Relaxed structures from a DFT study of Co(CH2CHCH) adsorbed on Co/Si-terminated CoSi(100) precovered with 15.4 Si per nm²

They can include metastable forms and reference structures, such as a clean host or a free molecule. Learned potentials proposed many of the starting structures, and made any amorphous part.

A slab (C3Co49H4Si66), relaxed in rev-vdW-DF2 with the first 48 atoms held:
122
Lattice="12.4992 0 0 -3.1248 9.3744 0 0 0 27.5" pbc="T T F"
Co 0 2.219 6
Co 6.25 2.219 6
Co 3.125 5.344 6
Co 9.374 5.344 6
Co 0 8.469 6
Co 6.25 8.469 6
Si 0.983 0 6.055
Si 7.232 0 6.055
Si 4.107 3.125 6.055
Si 10.357 3.125 6.055
Si 0.983 6.25 6.055
Si 7.232 6.25 6.055
Si 4.687 0.58 6.874
Si 10.937 0.58 6.874
Co 2.468 1.562 6.929
Co 8.718 1.562 6.929
Si 1.562 3.704 6.874
Si 7.812 3.704 6.874
Co -0.657 4.687 6.929
Co 5.593 4.687 6.929
Si -1.562 6.829 6.874
Si 4.687 6.829 6.874
Co 2.468 7.812 6.929
Co 8.718 7.812 6.929
Co 4.687 2.468 8.21
Co 10.937 2.468 8.21
Co 1.562 5.593 8.21
Co 7.812 5.593 8.21
Co -1.562 8.718 8.21
Co 4.687 8.718 8.21
Si 0.58 1.562 8.264
Si 6.829 1.562 8.264
Si 3.704 4.687 8.264
Si 9.954 4.687 8.264
Si 0.58 7.812 8.264
Si 6.829 7.812 8.264
Co 5.344 0 9.138
Co 11.594 0 9.138
Si 3.125 0.983 9.084
Si 9.374 0.983 9.084
Co 2.219 3.125 9.138
Co 8.469 3.125 9.138
Si 0 4.107 9.084
Si 6.25 4.107 9.084
Co -0.906 6.25 9.138
Co 5.344 6.25 9.138
Si 3.125 7.232 9.084
Si 9.374 7.232 9.084
Co 0.003 2.206 10.424
Co 6.255 2.222 10.432
Co 3.129 5.328 10.416
Co 9.366 5.343 10.448
Co -0.002 8.463 10.436
Co 6.259 8.453 10.432
Si 0.987 0 10.486
Si 7.237 0.005 10.472
Si 4.121 3.122 10.465
Si 10.357 3.135 10.468
Si 0.987 6.258 10.473
Si 7.241 6.25 10.501
Si 4.698 0.578 11.28
Si 10.942 0.571 11.28
Co 8.717 1.569 11.336
Si 1.554 3.7 11.269
Si 7.826 3.725 11.302
Co -0.661 4.699 11.332
Si -1.559 6.842 11.291
Si 4.687 6.814 11.282
Co 2.479 7.808 11.345
Co 2.472 1.581 11.358
Co 5.634 4.68 11.364
Co 8.729 7.827 11.392
Co 10.966 2.423 12.623
Co 1.603 5.536 12.636
Co 4.722 8.68 12.636
Si 0.594 1.54 12.725
Co 4.692 2.443 12.651
Si 3.721 4.621 12.653
Si 6.856 7.782 12.736
Co -1.566 8.708 12.686
Si 6.831 1.538 12.777
Si 9.96 4.668 12.773
Co 7.81 5.607 12.768
Si 0.606 7.767 12.775
Si 3.139 0.865 13.441
Si 9.339 0.933 13.442
Si -0.028 4.081 13.445
Co 8.464 3.075 13.537
Si 6.312 4.001 13.514
Co -0.902 6.219 13.543
Co 5.266 6.191 13.529
Si 3.115 7.194 13.497
Si 9.42 7.16 13.537
Co 2.185 9.346 13.517
Co 2.158 3.093 13.637
Co 11.542 0.027 13.71
Si 11.42 2.11 14.883
Si 2.332 5.117 14.867
Si 5.219 8.145 14.892
Si 4.446 2.421 15.01
Si -1.662 9.07 15.067
Si 7.935 5.955 15.157
Si 4.903 4.644 15.442
Si 9.331 4.059 15.51
Si -0.125 7.347 15.487
Si 6.106 0.916 15.609
Si 8.338 1.929 15.646
Si 2.165 8.144 15.627
Si 10.079 0.214 15.733
Si 0.775 3.463 15.746
Si -0.967 5.158 15.686
Co 3.831 6.591 15.684
Si 2.349 1.746 15.867
Si 8.828 8.145 15.906
Si 6.029 6.367 16.484
C 3.475 6.706 17.607
H 2.434 6.629 17.953
C 5.899 6.853 18.309
H 6.327 7.861 18.465
C 4.417 6.796 18.569
H 6.468 6.165 18.958
H 4.108 6.785 19.624

A slab (C3Co49H4Si66), relaxed in rev-vdW-DF2 with the first 48 atoms held:
122
Lattice="12.4992 0 0 -3.1248 9.3744 0 0 0 27.5" pbc="T T F"
Co 0 2.219 6
Co 6.25 2.219 6
Co 3.125 5.344 6
Co 9.374 5.344 6
Co 0 8.469 6
Co 6.25 8.469 6
Si 0.983 0 6.055
Si 7.232 0 6.055
Si 4.107 3.125 6.055
Si 10.357 3.125 6.055
Si 0.983 6.25 6.055
Si 7.232 6.25 6.055
Si 4.687 0.58 6.874
Si 10.937 0.58 6.874
Co 2.468 1.562 6.929
Co 8.718 1.562 6.929
Si 1.562 3.704 6.874
Si 7.812 3.704 6.874
Co -0.657 4.687 6.929
Co 5.593 4.687 6.929
Si -1.562 6.829 6.874
Si 4.687 6.829 6.874
Co 2.468 7.812 6.929
Co 8.718 7.812 6.929
Co 4.687 2.468 8.21
Co 10.937 2.468 8.21
Co 1.562 5.593 8.21
Co 7.812 5.593 8.21
Co -1.562 8.718 8.21
Co 4.687 8.718 8.21
Si 0.58 1.562 8.264
Si 6.829 1.562 8.264
Si 3.704 4.687 8.264
Si 9.954 4.687 8.264
Si 0.58 7.812 8.264
Si 6.829 7.812 8.264
Co 5.344 0 9.138
Co 11.594 0 9.138
Si 3.125 0.983 9.084
Si 9.374 0.983 9.084
Co 2.219 3.125 9.138
Co 8.469 3.125 9.138
Si 0 4.107 9.084
Si 6.25 4.107 9.084
Co -0.906 6.25 9.138
Co 5.344 6.25 9.138
Si 3.125 7.232 9.084
Si 9.374 7.232 9.084
Co 0.003 2.19 10.429
Co 6.262 2.228 10.426
Co 3.121 5.335 10.408
Co -0.002 8.462 10.43
Co 6.255 8.468 10.434
Si 7.242 0.017 10.474
Si 4.117 3.128 10.46
Si 10.355 3.122 10.473
Co 9.372 5.335 10.452
Si 0.981 6.257 10.457
Si 7.243 6.263 10.507
Si -2.141 9.365 10.5
Si 10.946 0.545 11.298
Si 4.697 0.582 11.272
Si 1.55 3.668 11.266
Si 7.822 3.732 11.33
Co -0.657 4.669 11.336
Co 5.629 4.709 11.333
Si -1.55 6.828 11.293
Si 4.695 6.848 11.276
Co 2.474 7.818 11.327
Co 2.476 1.569 11.369
Co 8.712 1.598 11.368
Co 8.722 7.8 11.418
Co 10.957 2.39 12.631
Co 4.679 2.476 12.602
Si 3.686 4.662 12.612
Co 1.564 5.5 12.59
Co 4.691 8.736 12.646
Si 6.81 1.604 12.699
Si 0.615 7.774 12.736
Co -1.511 8.701 12.708
Si 0.616 1.503 12.758
Si 9.961 4.639 12.785
Co 7.833 5.589 12.77
Si 6.805 7.817 12.837
Si 3.22 0.899 13.48
Si 9.351 0.944 13.482
Si -0.055 3.983 13.457
Si 6.216 4.07 13.507
Co -0.856 6.182 13.511
Co 5.246 6.188 13.509
Si 3.136 7.137 13.455
Si 9.476 7.129 13.521
Co 2.255 9.314 13.518
Co 2.185 3.094 13.749
Co 8.442 9.327 13.659
Co 8.31 3.186 13.798
Si 1.876 5.228 14.838
Si 11.281 1.909 14.9
Si 4.261 3.648 14.906
Si 4.402 9.357 14.944
Si 8.202 5.715 15.146
Si -1.269 8.85 15.088
Si 5.023 1 15.501
Si 6.196 6.854 15.496
Si 6.888 2.503 15.574
Si -0.909 5.045 15.604
Si 0.225 7.069 15.556
Co 9.071 1.562 15.685
Si 4.037 6.008 15.684
Si 7.121 9.057 15.734
Si 2.679 1.709 15.792
Si 0.681 3.153 15.773
Si 9.545 3.924 15.807
Si 9.163 8.013 15.825
Si 2.52 8.104 15.796
C 9.433 2.893 17.352
C 6.94 3.051 17.408
H 6.972 4.138 17.573
C 8.221 2.37 17.777
H 10.355 2.573 17.845
H 6.059 2.635 17.918
H 8.197 1.569 18.524

A slab (C3Co49H4Si66), relaxed in rev-vdW-DF2 with the first 48 atoms held:
122
Lattice="12.4992 0 0 -3.1248 9.3744 0 0 0 27.5" pbc="T T F"
Co 0 2.219 6
Co 6.25 2.219 6
Co 3.125 5.344 6
Co 9.374 5.344 6
Co 0 8.469 6
Co 6.25 8.469 6
Si 0.983 0 6.055
Si 7.232 0 6.055
Si 4.107 3.125 6.055
Si 10.357 3.125 6.055
Si 0.983 6.25 6.055
Si 7.232 6.25 6.055
Si 4.687 0.58 6.874
Si 10.937 0.58 6.874
Co 2.468 1.562 6.929
Co 8.718 1.562 6.929
Si 1.562 3.704 6.874
Si 7.812 3.704 6.874
Co -0.657 4.687 6.929
Co 5.593 4.687 6.929
Si -1.562 6.829 6.874
Si 4.687 6.829 6.874
Co 2.468 7.812 6.929
Co 8.718 7.812 6.929
Co 4.687 2.468 8.21
Co 10.937 2.468 8.21
Co 1.562 5.593 8.21
Co 7.812 5.593 8.21
Co -1.562 8.718 8.21
Co 4.687 8.718 8.21
Si 0.58 1.562 8.264
Si 6.829 1.562 8.264
Si 3.704 4.687 8.264
Si 9.954 4.687 8.264
Si 0.58 7.812 8.264
Si 6.829 7.812 8.264
Co 5.344 0 9.138
Co 11.594 0 9.138
Si 3.125 0.983 9.084
Si 9.374 0.983 9.084
Co 2.219 3.125 9.138
Co 8.469 3.125 9.138
Si 0 4.107 9.084
Si 6.25 4.107 9.084
Co -0.906 6.25 9.138
Co 5.344 6.25 9.138
Si 3.125 7.232 9.084
Si 9.374 7.232 9.084
Co 0.022 2.221 10.426
Co 6.243 2.216 10.427
Co 9.373 5.339 10.44
Co 0.007 8.46 10.426
Co 6.25 8.454 10.422
Si 0.995 0.009 10.478
Si 4.103 3.132 10.488
Si 10.363 3.135 10.462
Co 3.123 5.327 10.453
Si 0.991 6.248 10.484
Si 7.236 6.255 10.486
Si 4.108 9.365 10.475
Si 4.688 0.585 11.277
Si 10.943 0.572 11.266
Co 8.711 1.556 11.323
Si 1.573 3.699 11.32
Si 7.815 3.717 11.28
Co -0.648 4.698 11.343
Si -1.558 6.837 11.28
Si 4.695 6.813 11.3
Co 2.497 7.804 11.332
Co 8.737 7.83 11.343
Co 2.467 1.566 11.389
Co 5.606 4.702 11.354
Co 10.967 2.409 12.586
Si 6.832 1.534 12.722
Co 4.681 2.479 12.654
Co 1.573 5.564 12.722
Co 7.81 5.603 12.688
Si 0.61 7.788 12.731
Si 6.85 7.808 12.702
Co 4.717 8.643 12.666
Co -1.525 8.684 12.668
Si 0.616 1.517 12.77
Si 3.728 4.671 12.764
Si 9.95 4.673 12.76
Si 9.337 0.92 13.432
Si -0.038 4.053 13.448
Co 5.333 0.003 13.461
Si 3.177 0.869 13.509
Co 8.447 3.077 13.486
Si 6.288 4.001 13.47
Si 3.085 7.194 13.518
Si 9.371 7.173 13.462
Co 11.495 0.018 13.62
Co -1.001 6.264 13.589
Co 2.157 3.102 13.719
Co 5.371 6.207 13.679
Si 11.55 2.09 14.847
Si 4.455 2.804 15.032
Si 1.987 5.26 15.036
Si 4.989 8.196 15.018
Si -1.282 8.43 15.002
Si 7.719 6.041 15.074
Si 6.103 1.188 15.341
Si 4.324 5.1 15.439
Si 9.062 4.142 15.456
Si -1.163 4.873 15.485
Si 8.356 1.937 15.605
Si 2.595 8.323 15.643
Si 10.178 0.29 15.712
Si 8.895 8.138 15.719
Si 2.611 1.485 15.81
Si 0.92 3.089 15.902
Si 0.506 7.338 16.196
Si 5.866 6.519 16.462
Co 0.589 5.128 16.779
H 2.745 6.23 17.751
C -0.017 6.758 17.889
C 2.079 5.505 18.23
H -1.047 6.935 18.217
C 0.794 5.897 18.673
H 2.592 4.698 18.756
H 0.339 5.384 19.528

A slab (C3Co49H4Si66), relaxed in rev-vdW-DF2 with the first 48 atoms held:
122
Lattice="12.4992 0 0 -3.1248 9.3744 0 0 0 27.5" pbc="T T F"
Co 0 2.219 6
Co 6.25 2.219 6
Co 3.125 5.344 6
Co 9.374 5.344 6
Co 0 8.469 6
Co 6.25 8.469 6
Si 0.983 0 6.055
Si 7.232 0 6.055
Si 4.107 3.125 6.055
Si 10.357 3.125 6.055
Si 0.983 6.25 6.055
Si 7.232 6.25 6.055
Si 4.687 0.58 6.874
Si 10.937 0.58 6.874
Co 2.468 1.562 6.929
Co 8.718 1.562 6.929
Si 1.562 3.704 6.874
Si 7.812 3.704 6.874
Co -0.657 4.687 6.929
Co 5.593 4.687 6.929
Si -1.562 6.829 6.874
Si 4.687 6.829 6.874
Co 2.468 7.812 6.929
Co 8.718 7.812 6.929
Co 4.687 2.468 8.21
Co 10.937 2.468 8.21
Co 1.562 5.593 8.21
Co 7.812 5.593 8.21
Co -1.562 8.718 8.21
Co 4.687 8.718 8.21
Si 0.58 1.562 8.264
Si 6.829 1.562 8.264
Si 3.704 4.687 8.264
Si 9.954 4.687 8.264
Si 0.58 7.812 8.264
Si 6.829 7.812 8.264
Co 5.344 0 9.138
Co 11.594 0 9.138
Si 3.125 0.983 9.084
Si 9.374 0.983 9.084
Co 2.219 3.125 9.138
Co 8.469 3.125 9.138
Si 0 4.107 9.084
Si 6.25 4.107 9.084
Co -0.906 6.25 9.138
Co 5.344 6.25 9.138
Si 3.125 7.232 9.084
Si 9.374 7.232 9.084
Co 0.007 2.202 10.433
Co 6.243 2.207 10.444
Co 3.134 5.337 10.435
Co 9.361 5.332 10.436
Co 0.006 8.471 10.448
Co 6.266 8.463 10.418
Si 0.994 0.003 10.489
Si 7.24 0.02 10.452
Si 4.116 3.125 10.488
Si 10.357 3.121 10.478
Si 0.979 6.258 10.471
Si 7.239 6.254 10.494
Si 4.698 0.592 11.296
Si 10.948 0.577 11.282
Co 8.732 1.566 11.341
Si 1.562 3.687 11.277
Si 7.804 3.715 11.286
Co -0.667 4.682 11.328
Si -1.572 6.841 11.273
Si 4.705 6.819 11.265
Co 2.509 1.572 11.369
Co 5.602 4.698 11.366
Co 2.456 7.841 11.353
Co 8.734 7.829 11.357
Co 1.576 5.515 12.622
Co 4.758 8.684 12.57
Si 0.63 1.557 12.702
Co 4.697 2.434 12.717
Co 10.982 2.399 12.678
Si 3.728 4.636 12.734
Co 7.784 5.6 12.709
Si 6.873 7.823 12.724
Co -1.53 8.728 12.678
Si 6.827 1.504 12.767
Si 9.935 4.638 12.764
Si 0.585 7.777 12.772
Si 3.087 7.061 13.372
Si 3.173 0.903 13.523
Si 9.373 0.929 13.491
Co 8.433 3.069 13.492
Si 6.278 4.005 13.509
Si -0.061 4.077 13.463
Co -0.981 6.205 13.465
Si 9.387 7.132 13.486
Co 2.135 3.125 13.682
Co 5.303 6.276 13.676
Co 8.468 9.371 13.693
Co 2.29 9.231 13.829
Si 4.52 8.48 14.715
Si 11.521 1.981 14.926
Si 1.998 5.398 14.95
Si -1.865 9.279 15.007
Si 4.496 2.853 15.081
Si 7.467 6.132 15.076
Si -0.55 7.316 15.403
Si 8.885 4.242 15.454
Si 4.292 5.184 15.511
Si 8.237 1.992 15.564
Si -1.295 5.098 15.57
Si 1.761 7.8 15.573
Si 6.013 1.13 15.715
Si 2.362 1.892 15.837
Si 0.655 3.551 15.818
Si 8.739 8.069 15.844
Si 10.179 0.344 16.009
Si 5.586 6.96 16.393
Co 4.991 9.186 16.643
C 2.352 7.692 17.405
C 6.418 0.656 17.487
H 2.72 6.663 17.557
C 3.32 8.711 17.939
H 1.414 7.769 17.992
H 6.732 1.465 18.159
H 3.696 8.513 18.951

A slab (C3Co49H4Si66), relaxed in rev-vdW-DF2 with the first 48 atoms held:
122
Lattice="12.4992 0 0 -3.1248 9.3744 0 0 0 27.5" pbc="T T F"
Co 0 2.219 6
Co 6.25 2.219 6
Co 3.125 5.344 6
Co 9.374 5.344 6
Co 0 8.469 6
Co 6.25 8.469 6
Si 0.983 0 6.055
Si 7.232 0 6.055
Si 4.107 3.125 6.055
Si 10.357 3.125 6.055
Si 0.983 6.25 6.055
Si 7.232 6.25 6.055
Si 4.687 0.58 6.874
Si 10.937 0.58 6.874
Co 2.468 1.562 6.929
Co 8.718 1.562 6.929
Si 1.562 3.704 6.874
Si 7.812 3.704 6.874
Co -0.657 4.687 6.929
Co 5.593 4.687 6.929
Si -1.562 6.829 6.874
Si 4.687 6.829 6.874
Co 2.468 7.812 6.929
Co 8.718 7.812 6.929
Co 4.687 2.468 8.21
Co 10.937 2.468 8.21
Co 1.562 5.593 8.21
Co 7.812 5.593 8.21
Co -1.562 8.718 8.21
Co 4.687 8.718 8.21
Si 0.58 1.562 8.264
Si 6.829 1.562 8.264
Si 3.704 4.687 8.264
Si 9.954 4.687 8.264
Si 0.58 7.812 8.264
Si 6.829 7.812 8.264
Co 5.344 0 9.138
Co 11.594 0 9.138
Si 3.125 0.983 9.084
Si 9.374 0.983 9.084
Co 2.219 3.125 9.138
Co 8.469 3.125 9.138
Si 0 4.107 9.084
Si 6.25 4.107 9.084
Co -0.906 6.25 9.138
Co 5.344 6.25 9.138
Si 3.125 7.232 9.084
Si 9.374 7.232 9.084
Co 0.003 2.213 10.426
Co 6.247 2.21 10.436
Co 3.134 5.338 10.433
Co 9.372 5.327 10.44
Co 0.004 8.467 10.447
Co 6.256 8.457 10.426
Si 0.991 0.001 10.484
Si 7.234 0.018 10.452
Si 4.113 3.13 10.476
Si 10.355 3.125 10.485
Si 7.245 6.244 10.488
Si 0.987 6.257 10.485
Si 4.691 0.585 11.305
Si 10.943 0.578 11.269
Co 8.721 1.566 11.341
Si 1.568 3.692 11.284
Si 7.812 3.711 11.291
Co -0.652 4.688 11.339
Si -1.553 6.831 11.285
Si 4.697 6.817 11.27
Co 8.757 7.81 11.329
Co 2.479 1.569 11.358
Co 5.607 4.705 11.362
Co 2.458 7.83 11.373
Co 4.714 8.671 12.58
Si 0.61 1.549 12.714
Co 10.956 2.414 12.669
Co 4.677 2.469 12.656
Si 3.734 4.664 12.736
Co 1.611 5.516 12.659
Co 7.811 5.587 12.706
Si 6.893 7.802 12.692
Co -1.539 8.707 12.689
Si 6.814 1.519 12.759
Si 9.953 4.63 12.795
Si 0.588 7.781 12.781
Si -0.045 4.045 13.444
Si 3.143 0.895 13.487
Si 9.371 0.933 13.479
Co 8.421 3.06 13.513
Si 6.284 4.004 13.496
Co -0.93 6.197 13.514
Si 3.114 7.147 13.466
Si 9.414 7.132 13.472
Co 8.463 9.363 13.516
Co 2.141 3.078 13.688
Co 5.362 6.254 13.657
Co 2.186 9.356 13.702
Si 5.034 8.339 14.697
Si 11.391 1.698 15.012
Si 4.403 2.853 14.978
Si 2.039 5.37 14.98
Si 7.7 6.099 15.11
Si -1.648 9.018 15.105
Si 8.985 4.108 15.499
Si 4.361 5.138 15.474
Si -0.205 7.161 15.52
Si 2.084 7.95 15.541
Si 8.231 1.826 15.594
Si -1.195 5.024 15.573
Si 8.651 8.327 15.635
Si 5.912 1.212 15.662
Si 0.615 3.367 15.705
Si 2.369 1.804 15.865
Si 5.789 6.737 16.441
Si 10.113 0.396 16.691
Co 4.978 8.855 16.725
C 3.104 7.949 17.148
C 5.658 0.961 17.554
H 3.246 6.967 17.617
H 4.58 0.878 17.794
C 3.285 9.103 17.935
H 6.043 1.871 18.045
H 3.636 8.991 18.97
